Relaxed structures: amorphous SiO2/HfO2 with an oxide layer of 50% Nb and 50% Pa

Each slab has the added oxide between SiO2 below and HfO2 above. Learned potentials melted, quenched and relaxed it. DFT then relaxed only its middle, for up to 12 steps.

A slab (Hf24Nb4O116Pa4Si24), relaxed in r2SCAN:
172
Lattice="10.5 0 0 0 10.5 0 0 0 30" pbc="T T F"
O 0.84 8.941 5.32
O 9.098 7.178 5.563
O 5.346 7.885 5.639
O 3.725 9.862 5.584
O 8.989 4.465 5.825
O 6.382 10.398 5.774
O 1.665 0.791 5.887
O 8.192 1.866 5.98
O 4.191 5.452 6.016
O 6.791 5.821 6.04
Si 2.143 9.735 6.025
O 2.261 3.598 6.052
Si 9.937 8.491 6.099
Si 5.168 9.394 6.207
O 8.937 9.77 6.189
Si 8.383 5.905 6.309
Si 5.375 6.476 6.438
Si 7.77 0.373 6.488
Si 1.586 2.216 6.649
Si 9.028 3.075 6.677
Si 2.922 4.879 6.843
O 0.037 2.566 6.855
O 1.899 6.135 7.082
O 2.336 8.826 7.386
O 10.449 7.977 7.554
O 5.347 9.317 7.836
O 8.534 5.994 7.935
Si 1.474 7.513 7.862
O 2.355 1.893 8.036
O 5.153 6.781 8.035
O 7.542 0.557 8.084
O 8.458 3.424 8.175
O 3.437 4.273 8.274
Si 8.52 4.809 9.045
Si 5.214 8.133 8.95
Si 2.932 2.97 9.089
O 1.376 7.028 9.423
Si 7.264 10.249 9.469
O 6.636 8.714 9.625
O 4.194 2.167 9.691
O 9.966 5.025 9.828
O 7.316 4.796 10.123
O 6.48 0.91 10.249
O 1.888 3.471 10.242
O 9.351 7.414 10.23
O 4.26 7.977 10.22
O 8.695 10.032 10.163
Si 0.134 6.44 10.337
Si 5.239 1.714 10.821
Si 9.132 8.772 11.057
O 5.074 5.69 11.186
Si 6.32 4.646 11.384
O 5.722 3.107 11.534
O 0.11 9.187 11.534
Si 4.578 7.184 11.634
O 4.637 0.61 11.865
Si 1.871 3.449 11.866
O 0.667 6.365 11.888
O 3.077 2.437 12.219
O 8.206 8.445 12.313
O 3.15 7.213 12.372
O 0.48 2.956 12.518
O 2.436 4.739 12.643
O 5.675 7.868 12.588
O 2.155 9.953 12.726
O 6.863 4.831 12.886
Si 1.959 6.264 12.893
Si 0.556 9.696 12.968
Nb 3.29 0.837 13.173
O 10.283 0.561 13.354
Si 7.026 8.31 13.398
Si 0.314 2.008 13.857
O 6.791 9.831 13.952
O 0.415 8.597 14.114
Pa 5.471 3.905 14.317
O 1.859 1.759 14.376
O 1.854 6.468 14.524
O 4.485 1.158 14.552
O 4.566 5.63 14.6
O 7.483 7.347 14.616
O 6.819 2.276 14.701
O 9.811 2.618 14.94
Nb 6.189 0.343 15.438
Nb 1.605 8.309 15.637
O 2.462 9.925 15.562
O 3.787 3.491 15.696
O 6.804 4.484 15.983
Hf 3.11 5.422 16.146
O 5.126 9.506 16.064
Pa 8.261 2.751 16.411
O 7.749 0.675 16.475
Pa 3.009 1.474 16.598
Pa 7.773 6.412 16.596
O 3.133 7.491 16.652
O 5.21 1.444 16.91
O 1.519 4.584 16.887
O 9.237 4.71 16.863
O 0.329 8.165 16.891
O 1.155 1.233 17.097
O 6.252 7.531 17.155
O 4.304 5.412 17.81
Hf 4.673 8.53 17.798
O 9.287 2.518 18.277
O 3.693 10.37 18.289
Hf 0.202 4.503 18.4
O 8.896 6.94 18.356
O 6.823 5.566 18.566
O 4.022 2.802 18.7
O 6.641 2.836 18.695
O 6.199 9.751 18.823
O 9.238 9.851 18.769
O 1.073 6.312 18.917
O 1.266 9.762 18.924
Hf 5.363 1.086 19.045
O 1.21 2.846 18.991
Nb 5.349 4.422 19.023
Hf 0.002 8.153 19.041
Hf 0.107 0.973 19.054
O 3.746 7.977 19.586
O 9.19 4.597 19.98
Hf 8.11 2.847 20.234
Hf 7.948 6.335 20.207
Hf 7.813 9.673 20.209
Hf 2.774 9.816 20.223
Hf 2.705 2.834 20.317
Hf 2.574 6.332 20.29
O 4.026 4.744 20.369
O 3.978 1.012 20.539
O 9.249 1.223 20.519
O 6.719 1.063 20.646
O 9.203 8.001 20.578
O 1.47 1.039 20.695
O 6.635 4.499 20.738
O 6.698 7.943 20.693
O 1.542 4.568 20.768
O 1.473 8.055 20.765
O 2.598 2.79 22.377
O 7.846 2.801 22.368
O 2.599 6.296 22.375
O 7.849 6.287 22.368
O 2.596 9.792 22.376
O 7.844 9.789 22.368
O 0.072 2.795 22.563
O 5.32 2.795 22.563
O 0.075 6.295 22.568
O 5.323 6.293 22.561
O 0.07 9.794 22.562
O 5.318 9.795 22.564
Hf 1.189 1.044 22.859
Hf 6.435 1.044 22.851
Hf 1.192 4.544 22.859
Hf 6.443 4.544 22.854
Hf 1.191 8.045 22.861
Hf 6.438 8.044 22.851
Hf 3.857 2.792 23.959
Hf 9.104 2.793 23.952
Hf 3.86 6.292 23.957
Hf 9.104 6.291 23.954
Hf 3.854 9.792 23.959
Hf 9.102 9.792 23.951
O 2.563 1.042 24.33
O 7.812 1.045 24.317
O 2.568 4.545 24.329
O 7.815 4.546 24.329
O 2.566 8.045 24.332
O 7.814 8.041 24.32
O 5.006 1.044 24.383
O 10.253 1.043 24.38
O 5.01 4.543 24.381
O 10.257 4.542 24.383
O 5.008 8.042 24.38
O 10.254 8.045 24.384

A slab (Hf24Nb4O116Pa4Si24), relaxed in r2SCAN:
172
Lattice="10.5 0 0 0 10.5 0 0 0 30" pbc="T T F"
O 9.739 0.756 5.27
O 1.187 9.284 5.399
O 9.006 8.667 5.598
O 8.738 3.546 5.697
O 8.251 6.157 5.681
Si 10.173 9.781 5.856
O 3.973 8.956 5.999
O 6.047 0.08 6.115
O 2.245 6.961 6.056
Si 9.345 2.083 6.18
O 5.645 2.652 6.206
O 3.972 4.904 6.205
O 6.487 8.022 6.268
Si 2.411 8.58 6.271
Si 8.047 7.609 6.395
Si 8.325 4.835 6.618
O 3.032 2.526 6.724
Si 5.438 9.182 6.674
O 0.265 2.458 6.846
Si 4.377 3.445 6.838
Si 6.451 1.424 6.918
O 8.058 1.578 7.041
Si 2.793 5.747 6.985
Si 1.647 2.975 7.479
O 1.712 4.614 7.457
O 6.914 4.845 7.465
O 10.213 9.863 7.477
O 9.506 5.06 7.731
O 2.159 9.079 7.807
O 8.411 7.379 8.004
O 3.34 6.514 8.297
O 5.422 9.258 8.317
O 4.755 3.789 8.398
O 0.404 7.352 8.4
Si 0.667 8.96 8.421
O 5.941 1.275 8.451
Si 9.608 6.411 8.629
Si 6.05 4.673 8.846
O 1.731 2.239 8.908
Si 5.895 10.422 9.305
O 9.545 1.477 9.517
O 5.494 5.962 9.617
O 7.062 3.883 9.834
Si 3.938 6.417 9.787
O 7.419 10.263 9.811
Si 0.501 2.115 9.977
O 0.708 9.382 10.017
O 9.555 6.04 10.196
O 0.112 3.626 10.329
O 4.867 0.054 10.492
Si 8.463 0.761 10.51
O 2.96 5.384 10.582
O 4.03 7.742 10.714
O 1.01 1.192 11.202
Si 9.988 4.824 11.188
Si 7.293 3.508 11.383
Si 0.403 10.18 11.444
O 7.686 1.896 11.46
O 9.284 10.305 11.487
O 8.594 4.353 11.908
Si 4.477 0.323 12.015
O 3.873 1.828 12.068
O 5.857 3.711 12.126
O 0.742 5.226 12.148
Si 2.369 5.403 12.099
Si 3.734 8.031 12.292
O 3.416 9.641 12.385
O 2.581 6.917 12.7
Si 4.47 3.142 12.822
O 5.832 0.259 12.932
O 3.267 4.253 12.859
O 0.745 9.712 12.95
O 4.915 7.834 13.371
Nb 7.18 1.153 13.987
O 8.637 0.093 14.068
O 5.002 2.534 14.232
O 7.849 2.903 14.178
Hf 10.493 10.071 14.804
O 0.904 4.813 14.937
O 4.65 5.538 15.018
O 10.174 7.929 14.974
O 0.283 1.584 15.151
Pa 4.773 8.022 15.499
O 2.764 7.631 15.582
O 4.375 10.13 15.551
Hf 1.031 6.614 15.663
O 6.75 8.348 15.722
O 6.659 1.206 15.785
O 3.085 3.067 15.85
O 7.764 5.761 15.911
Hf 4.612 1.515 16
Pa 7.561 3.762 16.158
Pa 0.919 3.172 16.288
O 1.581 10.074 16.315
Nb 4.087 4.67 16.442
Hf 8.552 7.697 16.374
O 9.252 9.758 16.544
O 9.504 3.864 16.675
O 5.504 3.39 16.823
O 2.329 5.367 17.069
O 10.201 6.506 17.157
O 5.06 6.171 17.473
O 3.499 1.317 17.718
O 0.639 1.682 18.027
O 8.016 2.193 17.997
Nb 2.152 10.496 17.97
Hf 9.23 0.444 18.171
O 8.119 7.415 18.319
O 3.415 9.139 18.45
O 0.568 4.183 18.73
O 7.344 4.766 18.705
O 3.988 4.146 18.77
O 0.448 9.766 18.815
O 7.69 10.048 18.877
Hf 9.408 5.829 19.015
Hf 2.241 5.364 19.137
Nb 5.592 5.569 19.211
O 0.879 6.742 19.449
O 3.718 6.53 19.846
O 5.705 1.806 19.997
Pa 7.555 2.758 20.027
O 2.308 1.615 20.132
O 9.392 1.598 20.107
Hf 0.587 2.695 20.126
O 6.071 7.082 20.093
Hf 7.607 8.532 20.135
Hf 3.961 2.713 20.285
Hf 4.089 8.457 20.257
Hf 0.387 8.452 20.362
O 9.182 7.065 20.51
O 9.234 4.192 20.579
O 5.657 4.279 20.723
O 2.241 4.138 20.764
O 2.27 9.192 20.816
O 5.748 9.463 20.761
O 9.263 9.538 20.852
O 0.485 3.019 22.402
O 4.01 3.02 22.404
O 7.498 3.017 22.407
O 0.5 8.27 22.4
O 4.02 8.271 22.397
O 7.51 8.268 22.402
O 0.501 0.297 22.593
O 4.006 0.299 22.591
O 7.504 0.299 22.6
O 0.503 5.545 22.6
O 4.008 5.546 22.601
O 7.504 5.548 22.606
Hf 2.253 4.439 22.884
Hf 5.756 4.433 22.893
Hf 9.25 4.433 22.89
Hf 2.255 9.688 22.877
Hf 5.756 9.684 22.881
Hf 9.252 9.683 22.883
Hf 0.497 1.77 23.985
Hf 4.002 1.769 23.985
Hf 7.5 1.77 23.992
Hf 0.506 7.022 23.986
Hf 4.011 7.024 23.985
Hf 7.509 7.024 23.992
O 2.261 8.322 24.349
O 2.251 0.629 24.403
O 5.748 0.624 24.408
O 9.253 0.624 24.41
O 2.245 3.069 24.352
O 5.75 3.067 24.37
O 9.244 3.067 24.368
O 2.257 5.882 24.409
O 5.755 5.878 24.417
O 9.259 5.877 24.414
O 5.761 8.32 24.36
O 9.257 8.319 24.363

A slab (Hf24Nb4O116Pa4Si24), relaxed in r2SCAN:
172
Lattice="10.5 0 0 0 10.5 0 0 0 30" pbc="T T F"
O 8.508 2.124 5.415
O 8 7.351 5.426
O 0.157 7.94 5.383
O 2.84 7.321 5.465
O 0.565 1.267 5.57
O 5.411 6.386 5.63
O 2.162 9.77 5.579
O 5.884 2.443 5.655
O 3.276 1.653 5.786
O 7.429 4.682 5.783
O 9.048 9.944 5.781
Si 9.534 1 6.048
Si 1.643 8.293 5.962
Si 9.2 8.319 6.032
Si 7.337 3.072 6.089
Si 6.974 6.236 6.102
Si 1.981 0.748 6.195
Si 3.934 6.487 6.324
O 3.195 5.057 6.55
Si 4.66 1.943 6.604
O 4.979 0.571 7.42
O 9.196 7.953 7.635
O 1.437 8.235 7.559
O 9.583 1.3 7.652
O 7.467 2.858 7.697
O 4.41 3.12 7.694
O 7.012 6.582 7.703
O 1.915 0.639 7.84
Si 3.121 4.091 7.837
O 4.149 7.168 7.766
O 1.792 3.168 7.97
O 7.395 0.229 8.267
Si 8.22 1.629 8.455
Si 5.835 0.018 8.673
Si 8.152 7.243 8.663
Si 1.863 1.843 8.932
O 5.361 9.023 9.041
Si 1.422 8.295 9.143
O 3.12 4.955 9.179
Si 4.317 7.804 9.232
O 8.659 6.037 9.63
O 0.864 6.888 9.742
O 7.698 8.396 9.708
O 2.93 8.497 9.684
O 3.2 1.889 9.88
O 8.47 2.153 9.939
O 0.497 9.409 9.878
O 5.773 0.938 9.996
O 0.667 1.81 10.01
O 4.661 6.605 10.323
Si 3.644 5.338 10.649
Si 8.61 5.783 11.238
O 4.191 3.947 11.317
Si 0.977 6.584 11.334
Si 7.706 8.633 11.307
Si 3.565 2.419 11.394
Si 8.374 2.703 11.453
O 8.013 4.301 11.543
Si 0.183 9.393 11.479
Si 6.036 0.778 11.582
Si 0.72 1.777 11.642
O 2.377 5.822 11.557
O 9.089 9.354 11.724
O 10.153 5.761 11.783
O 6.542 9.694 11.807
O 7.747 7.066 11.898
O 0.758 0.232 12.146
O 4.612 1.389 12.137
O 7.21 1.78 12.123
O 2.105 2.471 12.147
O 9.837 2.472 12.144
O 0.858 8.036 12.136
O 3.893 8.407 12.684
O 5.498 6.531 14.202
Nb 3.904 7.709 14.244
O 2.298 6.582 14.297
O 9.123 7.469 14.38
Pa 7.181 7.441 15.076
Pa 0.656 7.595 15.105
O 10.456 9.874 15.142
O 5.364 8.806 15.212
O 2.532 8.886 15.301
O 7.71 9.905 15.491
O 9.403 2.823 16.026
O 10.413 5.648 16.022
O 7.559 5.363 16.09
O 5.546 3.252 16.237
Pa 9.312 0.467 16.325
O 3.998 0.534 16.569
Nb 9.303 4.441 16.861
Pa 5.771 10.072 16.936
Nb 5.994 4.632 17.146
O 4.498 5.842 17.108
O 7.281 7.919 17.078
O 0.667 8.146 17.09
Hf 2.363 9.927 17.06
O 0.756 0.861 17.348
O 7.487 1.061 17.376
O 4.031 8.729 17.563
O 7.761 4.002 18.167
O 10.29 3.956 18.498
Hf 4.155 7.067 18.684
O 9.341 6.396 18.755
O 2.248 6.405 18.904
O 1.98 9.093 18.912
O 6.148 9.055 18.917
O 2.665 1.02 18.961
O 5.535 1.086 18.972
O 5.499 3.621 18.99
O 6.091 6.313 18.951
O 9.317 9.056 18.987
O 9.317 1.506 19.144
Hf 0.777 2.167 19.094
Hf 7.384 2.174 19.139
O 2.526 3.481 19.069
Hf 0.535 7.622 19.171
Hf 7.703 7.616 19.217
Nb 4.037 2.269 19.587
Hf 9.432 4.893 20.343
Hf 2.284 4.986 20.47
O 4.14 5.932 20.512
Hf 9.34 10.325 20.538
O 0.69 0.804 20.622
Hf 6.006 5 20.555
Hf 2.385 10.099 20.568
Hf 5.789 10.106 20.576
O 7.486 0.786 20.669
O 0.528 6.074 20.675
O 7.757 6.069 20.732
O 7.601 3.501 20.833
O 0.582 3.504 20.893
O 4.095 8.807 20.852
O 4.086 0.91 20.979
O 4.093 3.486 21.046
O 0.59 8.766 20.966
O 7.579 8.765 20.976
O 2.352 4.649 22.624
O 9.35 4.65 22.619
O 5.849 4.655 22.622
O 2.353 9.897 22.623
O 5.85 9.905 22.619
O 9.347 9.9 22.62
O 2.349 2.12 22.816
O 5.849 2.127 22.814
O 9.351 2.123 22.816
O 2.349 7.37 22.817
O 5.849 7.377 22.82
O 9.35 7.372 22.811
Hf 0.601 3.237 23.105
Hf 4.099 3.24 23.105
Hf 7.6 3.241 23.102
Hf 0.6 8.486 23.102
Hf 4.098 8.489 23.107
Hf 7.6 8.491 23.103
Hf 2.349 0.65 24.207
Hf 5.849 0.654 24.204
Hf 9.348 0.652 24.205
Hf 2.349 5.9 24.209
Hf 5.849 5.904 24.208
Hf 9.349 5.903 24.203
O 0.599 1.798 24.634
O 4.099 1.8 24.631
O 7.598 1.801 24.629
O 0.599 4.607 24.576
O 4.101 4.608 24.58
O 7.6 4.609 24.576
O 0.597 7.049 24.631
O 4.097 7.05 24.635
O 7.602 7.051 24.63
O 0.598 9.856 24.574
O 4.101 9.858 24.58
O 7.6 9.859 24.578

A slab (Hf24Nb4O116Pa4Si24), relaxed in r2SCAN:
172
Lattice="10.5 0 0 0 10.5 0 0 0 30" pbc="T T F"
O 2.934 7.616 5.185
O 2.021 5.082 5.338
O 2.283 10.496 5.553
O 10.009 3.853 5.704
O 4.697 5.555 5.743
Si 3.159 6.142 5.869
O 1.854 2.555 5.958
O 7.084 4.106 5.959
Si 1.091 3.98 6.137
Si 2.674 8.983 6.067
O 6.705 0.15 6.317
Si 2.622 1.268 6.537
O 4.266 1.364 6.525
O 9.384 10.019 6.514
Si 8.585 3.684 6.55
Si 6.032 5.204 6.633
O 4.204 9.258 6.644
Si 5.177 0.056 6.924
O 8.49 2.088 6.894
O 6.965 6.523 6.886
O 1.292 8.655 6.898
Si 8.154 0.487 7.045
O 9.471 7.399 7.117
Si 10.236 8.835 7.31
O 2.877 6.383 7.456
O 1.141 4.42 7.703
O 8.774 4.814 7.731
Si 8.352 6.4 7.749
O 2.164 1.002 8.097
O 5.543 4.683 8.107
Si 2.068 5.465 8.519
O 5.476 10.496 8.487
O 8.065 0.122 8.623
O 10.206 9.215 8.89
O 3.22 4.527 9.207
O 7.938 6.89 9.251
Si 4.808 4.556 9.502
Si 2.608 0.667 9.662
Si 9.06 10.031 9.703
O 1.252 6.102 9.774
O 3.495 9.799 9.865
Si 5.126 9.885 9.914
O 5.878 8.49 10.166
O 3.47 1.866 10.299
O 5.473 3.287 10.263
O 5.172 5.873 10.396
Si 7.337 7.801 10.446
O 9.462 0.791 10.59
O 1.408 0.544 10.698
O 8.33 9.037 10.704
O 5.641 0.565 10.961
Si 4.866 2.049 11.091
O 9.678 5 11.064
Si 0.471 5.964 11.215
Si 0.155 0.778 11.656
O 0.274 7.495 11.716
O 7.746 3.042 11.818
O 3.582 4.646 11.942
Si 4.602 5.895 11.909
O 7.365 7.111 11.884
O 3.818 7.258 12.227
O 10.465 2.136 12.519
Nb 9.136 3.728 12.491
O 1.152 5.156 12.507
O 4.924 2.171 12.703
O 0.118 10.029 12.712
O 5.733 5.585 13.009
Si 2.454 4.402 13.088
Si 0.383 8.433 13.054
O 4.424 9.622 13.071
Si 7.181 6.26 13.229
O 8.043 0.335 13.391
Si 3.545 8.328 13.42
O 2.499 2.866 13.497
O 8.461 5.324 13.52
Pa 6.119 0.39 13.624
O 1.926 8.401 13.596
O 9.867 7.893 14.161
O 8.936 3.029 14.429
O 6.157 3.496 14.524
O 3.097 5.049 14.462
O 7.126 7.077 14.63
Hf 4.205 2.956 14.681
Pa 9.788 1.199 14.879
O 3.989 7.745 14.874
O 4.646 1.102 15.207
O 6.157 9.489 15.371
O 7.108 1.219 15.65
O 0.643 5.882 15.741
Hf 9.218 6.809 15.708
O 10.488 10.233 15.693
O 0.977 2.701 15.769
Hf 2.631 6.416 15.951
Nb 5.799 7.699 16.132
Pa 7.142 3.362 16.273
O 4.775 6.167 16.548
O 4.764 3.466 16.602
O 8.794 4.952 16.723
O 9.161 2.141 16.942
Nb 5.835 0.278 16.974
O 7.424 7.51 17.03
Pa 0.453 4.012 17.104
O 9.893 7.843 17.197
O 2.578 4.962 17.35
O 4.974 8.898 17.427
O 2.497 7.722 17.539
O 4.285 0.855 17.86
O 6.694 1.909 18.006
O 7.38 10.053 18.036
O 6.595 4.601 18.154
Hf 4.508 4.786 18.166
Hf 8.686 8.484 18.534
Hf 8.533 1.317 18.679
O 1.546 2.788 18.726
O 0.021 5.447 18.791
O 9.823 10.285 18.759
Nb 3.318 8.489 19.003
O 9.359 3.17 19.142
O 4.604 6.635 19.182
Hf 3.118 1.556 19.271
Hf 8.27 4.927 19.263
O 2.261 10.048 19.26
O 7.782 6.857 19.5
O 4.338 3.345 19.634
O 4.848 9.141 20.027
O 10.183 8.212 20.159
Hf 0.507 3.301 20.455
Hf 0.652 6.441 20.471
Hf 5.988 7.366 20.51
O 2.459 7.74 20.631
Hf 0.167 10.181 20.609
O 1.901 4.777 20.688
O 9.22 1.197 20.805
O 1.479 1.415 20.822
O 7.171 4.244 20.829
O 7.169 8.98 20.899
O 4.114 1.131 20.954
O 9.705 4.923 21.047
Hf 5.355 3.429 21.485
Hf 5.527 10.207 21.693
O 4.562 5.295 21.787
O 6.475 1.647 21.873
O 7.013 6.569 22.109
O 4.981 8.048 22.318
O 1.454 9.857 22.317
O 1.09 3.213 22.442
O 9.465 9.832 22.44
O 1.308 6.472 22.457
Hf 2.666 1.22 22.579
Hf 8.271 1.078 22.731
O 3.714 3.039 22.731
Hf 8.305 4.9 22.696
O 9.351 6.691 22.694
Hf 2.608 4.833 22.756
Hf 2.897 8.257 22.765
O 8.96 2.996 22.936
O 3.893 10.181 23.003
Hf 7.967 8.2 23.102
O 6.964 9.994 23.099
O 6.396 4.413 23.476
Hf 5.522 6.277 23.555
O 3.527 6.424 23.817
Hf 0.273 9.93 24.029
Hf 0.097 3.045 24.136
O 1.485 1.262 24.242
Hf 0.211 6.583 24.155
O 9.481 1.08 24.423
O 1.566 8.309 24.395
O 1.477 4.688 24.465
O 9.501 4.871 24.476
O 6.798 7.404 24.507
O 9.539 8.341 24.58

A slab (Hf24Nb4O116Pa4Si24), relaxed in r2SCAN:
172
Lattice="10.5 0 0 0 10.5 0 0 0 30" pbc="T T F"
O 0.076 7.246 5.24
O 2.615 6.814 5.416
O 3.907 4.44 5.821
O 7.717 6.801 5.769
O 5.443 2.107 5.907
O 1.752 9.341 5.882
O 6.523 4.466 5.958
Si 1.427 7.761 5.992
O 3.986 0.092 6.066
O 5.176 6.732 6.058
Si 3.738 6.014 6.249
Si 9.23 7.217 6.169
O 6.92 10.473 6.252
Si 5.208 3.607 6.384
O 9.103 8.836 6.355
Si 6.545 5.991 6.525
Si 5.449 0.635 6.586
Si 2.524 10.424 6.814
O 1.488 1.186 7.04
Si 8.323 10.082 7.023
O 9.348 0.839 7.225
O 9.539 5.99 7.213
O 10.342 3.313 7.254
O 1.266 7.563 7.608
Si 0.108 1.765 7.734
O 3.376 6.123 7.833
O 5.057 3.62 8
Si 10.142 4.735 8.034
O 5.37 0.556 8.205
O 6.45 5.825 8.176
O 2.964 9.984 8.332
O 7.96 9.428 8.449
O 1.083 5.178 8.645
Si 2.001 6.512 8.605
Si 5.653 4.68 9.063
Si 4.172 0.146 9.211
O 0.106 1.763 9.347
O 9.601 4.192 9.494
O 3.685 1.599 9.802
Si 8.296 9.04 9.958
O 4.284 4.324 10.082
O 2.363 7.051 10.082
O 9.428 7.884 10.13
Si 0.154 3.142 10.247
O 6.797 4.486 10.222
O 1.756 3.442 10.297
O 4.454 9.521 10.333
Si 3.32 3.043 10.487
O 6.88 8.448 10.476
O 8.716 10.309 10.899
Si 5.758 9.325 11.242
O 6.299 0.344 11.485
O 0.467 6.215 11.612
Si 9.594 7.084 11.559
O 10.079 3.004 11.723
Si 6.988 5.222 11.659
O 8.296 6.155 11.72
Si 1.976 6.859 11.658
O 5.585 5.97 11.971
Si 7.804 0.403 12.117
O 3.359 2.707 12.096
O 3.002 5.889 12.465
O 1.905 8.263 12.478
O 8.055 1.889 12.654
O 9.724 8.212 12.724
O 5.648 8.6 12.669
O 7.142 4.248 12.95
O 10.12 0.662 13.116
Si 9.754 2.275 13.133
Si 4.479 5.697 13.134
O 7.746 9.955 13.454
O 2.187 0.377 13.606
Pa 0.632 9.445 13.728
O 0.76 2.838 13.941
O 4.587 4.225 13.853
Si 6.669 8.856 13.924
Pa 2.985 2.279 14.074
O 5.061 1.466 14.163
O 4.793 6.769 14.313
Pa 6.571 3.003 14.475
O 9.021 2.961 14.5
O 7.42 7.661 14.733
O 5.588 9.424 15.025
O 0.026 7.981 15.485
Nb 10.458 3.541 15.758
O 0.114 0.393 15.911
O 2.984 0.659 16.015
O 7.046 1.338 16.034
O 9.995 5.307 15.995
Nb 4.967 7.705 15.964
O 4.57 2.827 16.099
O 1.877 3.279 16.116
O 7.169 4.226 16.209
O 3.152 7.297 16.176
Hf 5.04 0.686 16.288
Pa 8.89 7.322 16.457
O 8.499 9.277 16.724
O 6.048 6.606 16.879
O 9.629 2.609 17.104
Nb 1.475 0.307 17.204
Hf 8.698 0.719 17.162
O 4.959 9.33 17.306
Hf 3.332 3.244 17.625
O 1.788 9.097 17.62
Hf 1.979 7.003 17.703
Nb 6.676 4.751 17.921
O 4.73 1.369 18.235
O 2.365 5.054 18.151
O 4.837 4.68 18.273
O 0.02 6.995 18.315
O 2.148 1.69 18.424
O 10.29 0.287 18.514
O 7.787 6.043 18.605
O 7.374 0.654 18.769
O 7.013 8.445 18.853
O 3.424 7.223 19.104
Hf 5.675 9.864 19.115
O 7.18 3.448 19.238
O 3.598 9.966 19.615
O 3.472 3.333 19.87
Hf 3.589 5.284 19.973
Hf 3.384 1.389 20.174
Hf 7.209 1.874 20.381
Hf 10.449 7.003 20.395
Hf 7.106 7.259 20.368
O 9.182 8.575 20.45
Hf 10.425 10.192 20.391
O 1.31 8.621 20.51
Hf 3.35 8.382 20.72
O 5.437 0.963 20.811
O 5.347 5.925 20.82
O 5.407 8.604 20.758
O 1.85 5.984 20.89
O 1.673 0.719 20.969
O 8.852 0.884 20.965
O 8.783 6.046 20.964
O 7.051 2.046 22.574
O 0.054 2.051 22.576
O 3.545 2.051 22.576
O 0.057 7.298 22.557
O 3.54 7.299 22.558
O 7.051 7.293 22.555
O 0.052 4.769 22.769
O 3.552 4.77 22.769
O 7.052 4.764 22.76
O 0.055 10.023 22.759
O 3.551 10.023 22.759
O 7.052 10.019 22.753
Hf 1.802 5.886 23.048
Hf 5.303 5.88 23.043
Hf 8.802 5.88 23.043
Hf 1.802 0.642 23.057
Hf 5.303 0.636 23.051
Hf 8.804 0.636 23.052
Hf 0.054 8.546 24.144
Hf 3.55 8.548 24.144
Hf 7.053 8.545 24.139
Hf 0.052 3.299 24.163
Hf 3.552 3.3 24.163
Hf 7.052 3.297 24.16
O 1.801 2.004 24.539
O 5.303 2.001 24.529
O 8.802 1.999 24.532
O 8.803 7.249 24.511
O 1.801 7.254 24.522
O 5.301 7.252 24.509
O 1.802 4.448 24.582
O 5.305 4.446 24.582
O 8.799 4.444 24.581
O 1.802 9.696 24.576
O 5.304 9.692 24.571
O 8.801 9.689 24.569
